Relaxed surfaces of HfW2O8 (P-3m1)

Miller indices refer to the conventional cell with roughly a = 5.9 Å, c = 6.5 Å. A slab's termination, or an adsorbate's site, needn't be the most stable one. Unless it was free, the lattice is the bulk crystal's, which may come from another functional.

A (0001) slab (2 Hf, 16 O and 4 W atoms), relaxed in r2SCAN:
22
Lattice="5.8625 0 0 -2.9313 5.0771 0 0 0 28.1254" pbc="T T F"
O 2.931 1.692 7.514
W 2.931 1.692 9.211
O 1.456 0.84 9.801
O 4.407 0.84 9.801
O 2.931 3.396 9.801
Hf 0 0 10.985
O 0 1.696 12.167
O -1.462 4.229 12.167
O 1.462 4.229 12.167
W 0 3.385 12.773
O 2.931 1.692 13.63
O 0 3.385 14.496
W 2.931 1.692 15.352
O 1.469 0.848 15.959
O 4.394 0.848 15.959
O 2.931 3.381 15.959
Hf 0 0 17.14
O 0 1.681 18.324
O -1.476 4.237 18.324
O 1.476 4.237 18.324
W 0 3.385 18.914
O 0 3.385 20.611
